Relaxed structures: P-3m1 TiTe2(0001) on Cmcm ZrSi2(010)

12 cells of TiTe2(0001) on 11 of ZrSi2(010), with [1-210] along [103]; the film is strained by +2.7% and −2.8% in the plane and +0.4% along its normal. The learned potential PET-MAD placed the film on the substrate, for up to three pairs of terminations. DFT then relaxed up to 6 Å on each side of the interface, with the rest of the substrate held and the rest of the film rigid, and the same atoms of each slab alone.

The interface (88 Si, 48 Te, 24 Ti and 44 Zr atoms), relaxed in r2SCAN+rVV10:
204
Lattice="-10.9909 -3.682 0 7.3272 -11.0461 0 0 0 38.4" pbc="T T F"
Si -2.753 -12.893 6.634
Si 0.911 -12.893 6.634
Si -4.578 -11.045 6.636
Si -0.914 -11.045 6.636
Si 2.749 -11.045 6.636
Si 6.413 -11.045 6.636
Si -6.416 -9.21 6.634
Si -2.753 -9.21 6.634
Si 0.911 -9.21 6.634
Si 4.575 -9.21 6.634
Si -8.241 -7.363 6.636
Si -4.578 -7.363 6.636
Si -0.914 -7.363 6.636
Si 2.749 -7.363 6.636
Si -6.416 -5.528 6.634
Si -2.753 -5.528 6.634
Si 0.911 -5.528 6.634
Si -8.241 -3.681 6.636
Si -4.578 -3.681 6.636
Si -0.914 -3.681 6.636
Si -2.752 -1.846 6.634
Si 0.911 -1.846 6.634
Zr -4.581 -12.89 8.809
Zr -0.917 -12.89 8.809
Zr -4.581 -9.208 8.809
Zr -0.917 -9.208 8.809
Zr 2.746 -9.208 8.809
Zr -8.245 -5.526 8.809
Zr -4.581 -5.526 8.809
Zr -0.917 -5.526 8.809
Zr 2.746 -5.526 8.809
Zr -4.581 -1.844 8.809
Zr -0.917 -1.844 8.809
Si -2.749 -11.048 9.55
Si 0.915 -11.048 9.55
Si 4.578 -11.048 9.55
Si -6.413 -7.366 9.55
Si -2.749 -7.366 9.55
Si 0.915 -7.366 9.55
Si 4.578 -7.366 9.55
Si -10.076 -3.684 9.55
Si -6.413 -3.684 9.55
Si -2.749 -3.684 9.55
Si 0.915 -3.684 9.55
Si -4.58 -11.046 11.109
Si -0.916 -11.046 11.109
Si 2.748 -11.046 11.109
Si 6.411 -11.046 11.109
Si -8.243 -7.364 11.109
Si -4.58 -7.364 11.109
Si -0.916 -7.364 11.109
Si 2.748 -7.364 11.109
Si -8.243 -3.682 11.109
Si -4.58 -3.682 11.109
Si -0.916 -3.682 11.109
Zr -2.748 -12.887 11.904
Zr 0.916 -12.887 11.904
Zr -6.411 -9.205 11.904
Zr -2.748 -9.205 11.904
Zr 0.916 -9.205 11.904
Zr 4.58 -9.205 11.904
Zr -6.411 -5.523 11.904
Zr -2.748 -5.523 11.904
Zr 0.916 -5.523 11.904
Zr -2.748 -1.841 11.904
Zr 0.916 -1.841 11.904
Si -4.58 -12.887 14.042
Si -0.916 -12.887 14.042
Si -2.748 -11.046 14.04
Si 0.916 -11.046 14.04
Si 4.579 -11.046 14.04
Si -4.58 -9.205 14.042
Si -0.916 -9.205 14.042
Si 2.748 -9.205 14.042
Si -6.411 -7.364 14.04
Si -2.748 -7.364 14.04
Si 0.916 -7.364 14.04
Si 4.579 -7.364 14.04
Si -8.243 -5.523 14.042
Si -4.58 -5.523 14.042
Si -0.916 -5.523 14.042
Si 2.748 -5.523 14.042
Si -10.075 -3.682 14.04
Si -6.411 -3.682 14.04
Si -2.748 -3.682 14.04
Si 0.916 -3.682 14.04
Si -4.58 -1.841 14.042
Si -0.916 -1.841 14.042
Zr -4.586 -11.059 16.163
Zr 6.418 -11.057 16.193
Zr -0.911 -11.046 16.16
Zr 2.75 -11.036 16.18
Zr -8.256 -7.369 16.19
Zr -4.589 -7.371 16.159
Zr -0.894 -7.37 16.177
Zr 2.733 -7.379 16.193
Zr -8.253 -3.684 16.165
Zr -4.579 -3.669 16.16
Zr -0.894 -3.673 16.194
Si 0.943 -12.879 16.941
Si -2.781 -12.888 16.977
Si -6.428 -9.223 17.011
Si -2.749 -9.222 16.976
Si -6.426 -5.51 16.976
Si -2.733 -5.518 16.968
Si -2.735 -1.826 17.037
Si 0.911 -9.226 17.053
Si 4.583 -9.222 17.059
Si 0.92 -5.527 17.072
Si 0.927 -1.827 17.074
Si -0.913 -12.877 18.413
Si -4.593 -5.517 18.51
Si -4.556 -12.902 18.628
Si -4.576 -9.216 18.553
Si -0.936 -9.208 18.575
Si 2.737 -9.232 18.605
Si -8.226 -5.519 18.6
Si -0.913 -5.524 18.601
Si 2.746 -5.532 18.635
Si -4.593 -1.842 18.559
Si -0.894 -1.824 18.619
Zr -6.41 -7.382 19.146
Zr -2.761 -7.346 19.073
Zr -2.75 -3.682 19.142
Zr -2.71 -11.074 19.197
Zr 4.575 -7.403 19.178
Zr -6.437 -3.629 19.2
Zr 4.581 -11.072 19.318
Zr 0.878 -11.077 19.365
Zr 0.889 -7.387 19.355
Zr -10.012 -3.656 19.44
Zr 0.909 -3.674 19.393
Te -0.986 -13.039 21.494
Te 6.337 -10.501 21.743
Te -9.196 -5.662 21.748
Te 2.754 -11.637 21.751
Te -3.747 -10.514 21.849
Te 0.152 -9.248 21.755
Te 0.989 -5.616 21.819
Te -5.49 -4.444 21.816
Te -1.858 -3.185 21.831
Te -6.413 -8.104 21.948
Te 3.684 -7.986 21.913
Te -2.761 -6.895 21.902
Ti -1.496 -10.986 23.394
Ti -6.159 -2.315 23.42
Ti -9.81 -3.564 23.453
Ti 0.267 -3.531 23.529
Ti -2.424 -1.074 23.518
Ti -5.153 -12.162 23.606
Ti 2.25 -9.601 23.607
Ti -4.251 -8.503 23.641
Ti -0.59 -7.225 23.558
Ti -7.081 -5.976 23.574
Ti -3.394 -4.77 23.565
Ti 3.071 -5.951 23.682
Te 0.627 -11.29 25.102
Te -4.013 -2.658 25.149
Te -2.962 -12.533 25.165
Te -2.048 -8.898 25.177
Te -4.89 -6.358 25.226
Te -1.221 -5.149 25.211
Te -7.652 -3.873 25.155
Te -0.3 -1.455 25.187
Te -5.748 -10.076 25.298
Te 4.334 -10.078 25.261
Te 1.536 -7.587 25.275
Te 2.412 -3.868 25.264
Te -0.884 -12.842 28.448
Te 2.779 -11.614 28.448
Te -3.632 -10.387 28.448
Te 6.443 -10.387 28.448
Te 0.032 -9.16 28.448
Te -6.38 -7.933 28.448
Te 3.695 -7.933 28.448
Te -2.716 -6.705 28.448
Te -9.127 -5.478 28.448
Te 0.948 -5.478 28.448
Te -5.464 -4.251 28.448
Te -1.8 -3.023 28.448
Ti -5.152 -12.012 30.154
Ti -1.488 -10.784 30.154
Ti 2.175 -9.557 30.154
Ti -4.236 -8.329 30.154
Ti -0.572 -7.102 30.154
Ti -6.984 -5.875 30.154
Ti 3.091 -5.875 30.154
Ti -3.32 -4.647 30.154
Ti -9.731 -3.42 30.154
Ti 0.344 -3.42 30.154
Ti -6.068 -2.193 30.154
Ti -2.404 -0.966 30.154
Te -3.008 -12.381 31.867
Te 0.656 -11.153 31.867
Te -5.756 -9.926 31.867
Te 4.319 -9.926 31.867
Te -2.092 -8.699 31.867
Te 1.572 -7.471 31.867
Te -4.84 -6.244 31.867
Te -1.176 -5.017 31.867
Te -7.587 -3.789 31.867
Te 2.487 -3.789 31.867
Te -3.924 -2.562 31.867
Te -0.26 -1.335 31.867

The strained slab of P-3m1 TiTe2(0001) alone (48 Te and 24 Ti atoms), relaxed in r2SCAN+rVV10:
72
Lattice="-10.9909 -3.682 0 7.3272 -11.0461 0 0 0 23.04" pbc="T T F"
Te -0.905 -12.995 6.491
Te 2.759 -11.768 6.491
Te -3.652 -10.541 6.491
Te 6.422 -10.541 6.491
Te 0.012 -9.312 6.49
Te -6.4 -8.086 6.49
Te 3.676 -8.085 6.491
Te -2.737 -6.859 6.49
Te -9.148 -5.631 6.491
Te 0.927 -5.631 6.491
Te -5.484 -4.404 6.49
Te -1.821 -3.177 6.491
Ti -5.174 -12.145 8.203
Ti -1.51 -10.918 8.203
Ti 2.153 -9.691 8.203
Ti -4.258 -8.462 8.203
Ti -0.595 -7.236 8.203
Ti -7.006 -6.009 8.203
Ti 3.07 -6.008 8.203
Ti -3.343 -4.781 8.203
Ti -9.753 -3.554 8.204
Ti 0.321 -3.554 8.203
Ti -6.089 -2.326 8.203
Ti -2.425 -1.099 8.203
Te -3.031 -12.525 9.896
Te 0.632 -11.299 9.895
Te -5.779 -10.071 9.896
Te 4.296 -10.071 9.895
Te -2.116 -8.844 9.896
Te 1.548 -7.617 9.895
Te -4.863 -6.389 9.896
Te -1.199 -5.161 9.896
Te -7.611 -3.935 9.896
Te 2.464 -3.935 9.896
Te -3.948 -2.708 9.895
Te -0.284 -1.48 9.896
Te -0.876 -12.877 13.107
Te 2.787 -11.65 13.107
Te -3.624 -10.423 13.107
Te 6.451 -10.423 13.107
Te 0.04 -9.195 13.107
Te -6.372 -7.968 13.107
Te 3.703 -7.968 13.107
Te -2.708 -6.741 13.107
Te -9.12 -5.513 13.107
Te 0.955 -5.513 13.107
Te -5.456 -4.286 13.107
Te -1.792 -3.059 13.107
Ti -5.144 -12.047 14.814
Ti -1.48 -10.82 14.814
Ti 2.183 -9.592 14.814
Ti -4.228 -8.365 14.814
Ti -0.564 -7.138 14.814
Ti -6.976 -5.91 14.814
Ti 3.099 -5.91 14.814
Ti -3.312 -4.683 14.814
Ti -9.724 -3.456 14.814
Ti 0.351 -3.456 14.814
Ti -6.06 -2.228 14.814
Ti -2.396 -1.001 14.814
Te -3 -12.416 16.526
Te 0.664 -11.189 16.526
Te -5.748 -9.962 16.526
Te 4.327 -9.962 16.526
Te -2.084 -8.734 16.526
Te 1.579 -7.507 16.526
Te -4.832 -6.28 16.526
Te -1.168 -5.052 16.526
Te -7.579 -3.825 16.526
Te 2.495 -3.825 16.526
Te -3.916 -2.598 16.526
Te -0.252 -1.37 16.526

The interface (88 Si, 48 Te, 24 Ti and 44 Zr atoms), relaxed in r2SCAN+rVV10:
204
Lattice="-10.9909 -3.682 0 7.3272 -11.0461 0 0 0 38.4" pbc="T T F"
Si -4.582 -12.889 6.538
Si -0.919 -12.889 6.538
Si -4.582 -9.207 6.538
Si -0.919 -9.207 6.538
Si 2.745 -9.207 6.538
Si -8.246 -5.525 6.538
Si -4.582 -5.525 6.538
Si -0.919 -5.525 6.538
Si 2.745 -5.525 6.538
Si -4.582 -1.843 6.538
Si -0.919 -1.843 6.538
Zr -2.751 -11.047 7.127
Zr 0.913 -11.047 7.127
Zr 4.577 -11.047 7.127
Zr -6.414 -7.365 7.127
Zr -2.751 -7.365 7.127
Zr 0.913 -7.365 7.127
Zr 4.577 -7.365 7.127
Zr -10.078 -3.684 7.127
Zr -6.414 -3.683 7.127
Zr -2.751 -3.683 7.127
Zr 0.913 -3.683 7.127
Si -2.748 -12.886 9.241
Si 0.916 -12.886 9.241
Si -4.581 -11.046 9.244
Si -0.918 -11.046 9.244
Si 2.746 -11.046 9.244
Si 6.41 -11.046 9.244
Si -6.412 -9.204 9.241
Si -2.748 -9.204 9.241
Si 0.916 -9.204 9.241
Si 4.579 -9.204 9.241
Si -8.245 -7.363 9.244
Si -4.581 -7.363 9.244
Si -0.918 -7.363 9.244
Si 2.746 -7.363 9.244
Si -6.412 -5.522 9.241
Si -2.748 -5.522 9.241
Si 0.916 -5.522 9.241
Si -8.245 -3.681 9.244
Si -4.581 -3.681 9.244
Si -0.918 -3.681 9.244
Si -2.748 -1.84 9.241
Si 0.916 -1.84 9.241
Zr -4.58 -12.887 11.392
Zr -0.916 -12.887 11.392
Zr -4.58 -9.205 11.392
Zr -0.916 -9.205 11.392
Zr 2.748 -9.205 11.392
Zr -8.243 -5.523 11.392
Zr -4.58 -5.523 11.392
Zr -0.916 -5.523 11.392
Zr 2.748 -5.523 11.392
Zr -4.58 -1.841 11.392
Zr -0.916 -1.841 11.392
Si -2.748 -11.046 12.187
Si 0.916 -11.046 12.187
Si 4.579 -11.046 12.187
Si -6.411 -7.364 12.187
Si -2.748 -7.364 12.187
Si 0.916 -7.364 12.187
Si 4.579 -7.364 12.187
Si -10.075 -3.682 12.187
Si -6.411 -3.682 12.187
Si -2.748 -3.682 12.187
Si 0.916 -3.682 12.187
Si -4.58 -11.046 13.728
Si -0.916 -11.046 13.728
Si 2.748 -11.046 13.728
Si 6.411 -11.046 13.728
Si -8.243 -7.364 13.728
Si -4.58 -7.364 13.728
Si -0.916 -7.364 13.728
Si 2.748 -7.364 13.728
Si -8.243 -3.682 13.728
Si -4.58 -3.682 13.728
Si -0.916 -3.682 13.728
Zr -2.748 -12.887 14.523
Zr 0.916 -12.887 14.523
Zr -6.411 -9.205 14.523
Zr -2.748 -9.205 14.523
Zr 0.916 -9.205 14.523
Zr 4.58 -9.205 14.523
Zr -6.411 -5.523 14.523
Zr -2.748 -5.523 14.523
Zr 0.916 -5.523 14.523
Zr -2.748 -1.841 14.523
Zr 0.916 -1.841 14.523
Si -0.914 -5.522 16.649
Si -4.574 -12.894 16.689
Si -0.921 -12.897 16.696
Si -2.74 -11.046 16.702
Si 0.899 -11.047 16.674
Si 4.587 -11.046 16.655
Si -4.575 -9.206 16.71
Si -0.914 -9.22 16.683
Si 2.749 -9.208 16.654
Si -6.415 -7.363 16.703
Si -2.757 -7.361 16.687
Si 0.914 -7.366 16.657
Si 4.595 -7.365 16.686
Si -8.241 -5.515 16.695
Si -4.58 -5.52 16.689
Si 2.751 -5.51 16.677
Si -10.062 -3.689 16.692
Si -6.429 -3.68 16.691
Si -2.752 -3.678 16.654
Si 0.927 -3.682 16.673
Si -4.585 -1.846 16.662
Si -0.913 -1.835 16.664
Zr 2.719 -11.062 18.737
Zr -0.892 -3.66 18.739
Zr 6.404 -11.058 18.814
Zr -0.942 -11.045 18.837
Zr -8.219 -7.377 18.843
Zr 2.731 -7.409 18.772
Zr -0.893 -7.329 18.778
Zr -8.249 -3.696 18.83
Zr -4.575 -3.672 18.812
Zr -4.574 -11.053 18.879
Zr -4.577 -7.359 18.884
Si 4.571 -9.235 19.123
Si -2.737 -5.506 19.121
Si -2.75 -1.84 19.147
Si 0.933 -5.516 19.19
Si -6.432 -9.236 19.363
Si 0.903 -9.205 19.368
Si -2.721 -9.191 19.486
Si -2.744 -12.923 19.632
Si 0.915 -12.87 19.551
Si -6.415 -5.496 19.597
Si 0.913 -1.865 19.633
Te 2.286 -8.435 21.824
Te -0.571 -6.196 21.804
Te -3.374 -3.678 21.842
Te -5.015 -10.985 21.937
Te 5.114 -11 21.877
Te -1.506 -9.88 21.943
Te -4.237 -7.327 21.941
Te 3.148 -4.769 21.922
Te 1.363 -12.231 22.066
Te -6.905 -4.888 22.13
Te 0.483 -2.356 22.148
Te -2.335 -13.434 22.175
Ti -1.206 -4.13 23.528
Ti 0.758 -10.059 23.626
Ti 4.426 -8.899 23.599
Ti -2.069 -7.745 23.64
Ti 1.579 -6.437 23.591
Ti -3.736 -1.604 23.639
Ti -5.697 -8.929 23.67
Ti -2.982 -11.329 23.802
Ti -8.357 -6.507 23.824
Ti -4.724 -5.287 23.757
Ti -7.447 -2.765 23.806
Ti -0.253 -0.28 23.798
Te 2.898 -10.517 25.239
Te 0.129 -8.042 25.288
Te 3.74 -6.852 25.264
Te -2.577 -5.662 25.344
Te 0.965 -4.416 25.285
Te -1.689 -2.019 25.329
Te -4.517 -12.936 25.417
Te -0.733 -11.67 25.355
Te -3.556 -9.255 25.402
Te -6.226 -6.872 25.433
Te -9.021 -4.372 25.407
Te -5.275 -3.143 25.38
Te -2.284 -13.305 28.557
Te 1.379 -12.078 28.557
Te -5.032 -10.85 28.557
Te 5.043 -10.85 28.557
Te -1.368 -9.623 28.557
Te -7.78 -8.396 28.557
Te 2.295 -8.396 28.557
Te -4.116 -7.168 28.557
Te -0.452 -5.941 28.557
Te -6.864 -4.713 28.557
Te -3.2 -3.486 28.557
Te 0.463 -2.259 28.557
Ti -2.888 -11.247 30.263
Ti 0.775 -10.02 30.263
Ti -5.636 -8.793 30.263
Ti 4.439 -8.793 30.263
Ti -1.972 -7.565 30.263
Ti -8.384 -6.338 30.263
Ti 1.691 -6.338 30.263
Ti -4.72 -5.111 30.263
Ti -1.056 -3.883 30.263
Ti -7.468 -2.656 30.263
Ti -3.804 -1.429 30.263
Ti -0.141 -0.201 30.263
Te -4.408 -12.844 31.976
Te -0.744 -11.617 31.976
Te 2.919 -10.389 31.976
Te -3.492 -9.162 31.976
Te 0.172 -7.934 31.976
Te -6.24 -6.707 31.976
Te 3.835 -6.707 31.976
Te -2.576 -5.48 31.976
Te -8.987 -4.253 31.976
Te 1.088 -4.253 31.976
Te -5.324 -3.025 31.976
Te -1.66 -1.798 31.976

The interface (88 Si, 48 Te, 24 Ti and 44 Zr atoms), relaxed in r2SCAN+rVV10:
204
Lattice="-10.9909 -3.682 0 7.3272 -11.0461 0 0 0 38.4" pbc="T T F"
Zr -4.583 -11.047 6.531
Zr -0.92 -11.047 6.531
Zr 2.744 -11.047 6.531
Zr 6.407 -11.047 6.531
Zr -8.247 -7.365 6.531
Zr -4.583 -7.365 6.531
Zr -0.92 -7.365 6.531
Zr 2.744 -7.365 6.531
Zr -8.247 -3.683 6.531
Zr -4.583 -3.683 6.531
Zr -0.92 -3.683 6.531
Si -2.75 -12.89 6.869
Si 0.914 -12.89 6.869
Si -6.413 -9.208 6.869
Si -2.75 -9.208 6.869
Si 0.914 -9.208 6.869
Si 4.578 -9.208 6.869
Si -6.413 -5.526 6.869
Si -2.75 -5.526 6.869
Si 0.914 -5.526 6.869
Si -2.75 -1.844 6.869
Si 0.914 -1.844 6.869
Si -4.581 -12.889 8.556
Si -0.917 -12.889 8.556
Si -4.581 -9.207 8.556
Si -0.917 -9.207 8.556
Si 2.747 -9.207 8.556
Si -8.244 -5.524 8.556
Si -4.581 -5.524 8.556
Si -0.917 -5.524 8.556
Si 2.747 -5.524 8.556
Si -4.581 -1.842 8.556
Si -0.917 -1.842 8.556
Zr -2.749 -11.048 9.464
Zr 0.915 -11.048 9.464
Zr 4.578 -11.048 9.464
Zr -6.413 -7.366 9.464
Zr -2.749 -7.366 9.464
Zr 0.915 -7.366 9.464
Zr 4.578 -7.366 9.464
Zr -10.076 -3.684 9.464
Zr -6.413 -3.684 9.464
Zr -2.749 -3.684 9.464
Zr 0.915 -3.684 9.464
Si -2.748 -12.887 11.575
Si 0.916 -12.887 11.575
Si -4.58 -11.046 11.577
Si -0.916 -11.046 11.577
Si 2.748 -11.046 11.577
Si 6.411 -11.046 11.577
Si -6.411 -9.205 11.575
Si -2.748 -9.205 11.575
Si 0.916 -9.205 11.575
Si 4.58 -9.205 11.575
Si -8.243 -7.364 11.577
Si -4.58 -7.364 11.577
Si -0.916 -7.364 11.577
Si 2.748 -7.364 11.577
Si -6.411 -5.523 11.575
Si -2.748 -5.523 11.575
Si 0.916 -5.523 11.575
Si -8.243 -3.682 11.577
Si -4.58 -3.682 11.577
Si -0.916 -3.682 11.577
Si -2.748 -1.841 11.575
Si 0.916 -1.841 11.575
Zr -4.58 -12.887 13.713
Zr -0.916 -12.887 13.713
Zr -4.58 -9.205 13.713
Zr -0.916 -9.205 13.713
Zr 2.748 -9.205 13.713
Zr -8.243 -5.523 13.713
Zr -4.58 -5.523 13.713
Zr -0.916 -5.523 13.713
Zr 2.748 -5.523 13.713
Zr -4.58 -1.841 13.713
Zr -0.916 -1.841 13.713
Si -2.748 -11.046 14.508
Si 0.916 -11.046 14.508
Si 4.579 -11.046 14.508
Si -6.411 -7.364 14.508
Si -2.748 -7.364 14.508
Si 0.916 -7.364 14.508
Si 4.579 -7.364 14.508
Si -10.075 -3.682 14.508
Si -6.411 -3.682 14.508
Si -2.748 -3.682 14.508
Si 0.916 -3.682 14.508
Si -4.592 -11.06 16.098
Si -0.925 -11.036 16.074
Si 2.78 -11.014 16.087
Si 6.406 -11.037 16.089
Si -8.246 -7.364 16.067
Si -4.588 -7.367 16.081
Si -0.932 -7.391 16.076
Si 2.764 -7.382 16.085
Si -8.236 -3.67 16.068
Si -4.574 -3.671 16.064
Si -0.917 -3.699 16.065
Zr 0.91 -9.203 16.729
Zr -2.755 -5.538 16.724
Zr -2.722 -12.902 16.805
Zr 0.953 -12.847 16.752
Zr -6.435 -9.18 16.812
Zr -2.771 -9.213 16.833
Zr 0.889 -5.552 16.765
Zr -6.41 -5.478 16.806
Zr -2.73 -1.862 16.795
Zr 0.917 -1.869 16.77
Zr 4.597 -9.208 17.019
Si -2.773 -11.084 18.934
Si 0.903 -11.013 18.883
Si 0.918 -7.397 18.89
Si -4.568 -5.525 18.886
Si -0.953 -5.543 18.927
Si 0.955 -3.735 18.942
Si -0.862 -1.85 18.927
Si -4.576 -1.834 18.931
Si -4.635 -9.204 18.959
Si -0.887 -9.169 19.046
Si -6.33 -7.269 19.047
Si -2.761 -7.294 18.976
Si 4.611 -7.218 19.038
Si 2.674 -5.61 19.017
Si -8.259 -5.516 18.955
Si -10.122 -3.769 18.961
Si -6.439 -3.579 18.956
Si -4.405 -12.886 19.083
Si -0.827 -12.79 19.051
Si 4.564 -11.213 19.074
Si 2.609 -9.271 19.105
Si -2.781 -3.772 19.078
Te -0.921 -9.749 21.844
Te -7.277 -8.561 21.849
Te 2.793 -8.61 21.844
Te 0.015 -6.086 21.82
Te -6.419 -4.873 21.834
Te 0.94 -2.431 21.845
Te -1.827 -13.456 21.858
Te 1.822 -12.273 21.886
Te 5.468 -10.997 21.892
Te -3.627 -7.349 21.899
Te -2.732 -3.63 21.857
Te -4.582 -11.034 21.981
Ti -1.478 -7.643 23.546
Ti -7.93 -6.507 23.543
Ti 2.139 -6.482 23.529
Ti -0.564 -4.027 23.53
Ti -2.446 -11.399 23.609
Ti 1.23 -10.189 23.559
Ti 4.922 -8.953 23.633
Ti -5.157 -8.939 23.618
Ti -4.264 -5.258 23.554
Ti -10.68 -4.071 23.563
Ti -7.034 -2.819 23.562
Ti -3.372 -1.574 23.577
Te -0.277 -11.764 25.249
Te 0.664 -8.082 25.217
Te -5.776 -6.839 25.249
Te -2.107 -5.604 25.236
Te 1.565 -4.414 25.232
Te -4.866 -3.193 25.248
Te -1.193 -1.967 25.234
Te -3.921 -13.027 25.272
Te 3.364 -10.556 25.264
Te -2.99 -9.292 25.264
Te 4.273 -6.852 25.251
Te -8.528 -4.42 25.252
Te -1.794 -13.33 28.46
Te 1.869 -12.103 28.46
Te -4.542 -10.875 28.46
Te 5.533 -10.875 28.46
Te -0.878 -9.648 28.46
Te -7.29 -8.421 28.46
Te 2.785 -8.421 28.46
Te -3.626 -7.193 28.46
Te 0.038 -5.966 28.46
Te -6.374 -4.739 28.46
Te -2.71 -3.511 28.46
Te 0.953 -2.284 28.46
Ti -2.398 -11.272 30.167
Ti 1.265 -10.045 30.167
Ti -5.146 -8.818 30.167
Ti 4.929 -8.818 30.167
Ti -1.482 -7.59 30.167
Ti -7.894 -6.363 30.167
Ti 2.181 -6.363 30.167
Ti -4.23 -5.135 30.167
Ti -10.641 -3.908 30.167
Ti -0.566 -3.908 30.167
Ti -6.978 -2.681 30.167
Ti -3.314 -1.453 30.167
Te -3.918 -12.869 31.879
Te -0.254 -11.642 31.879
Te 3.409 -10.414 31.879
Te -3.002 -9.187 31.879
Te 0.662 -7.96 31.879
Te -5.75 -6.732 31.879
Te 4.325 -6.732 31.879
Te -2.086 -5.505 31.879
Te -8.497 -4.278 31.879
Te 1.577 -4.277 31.879
Te -4.834 -3.05 31.879
Te -1.17 -1.823 31.879
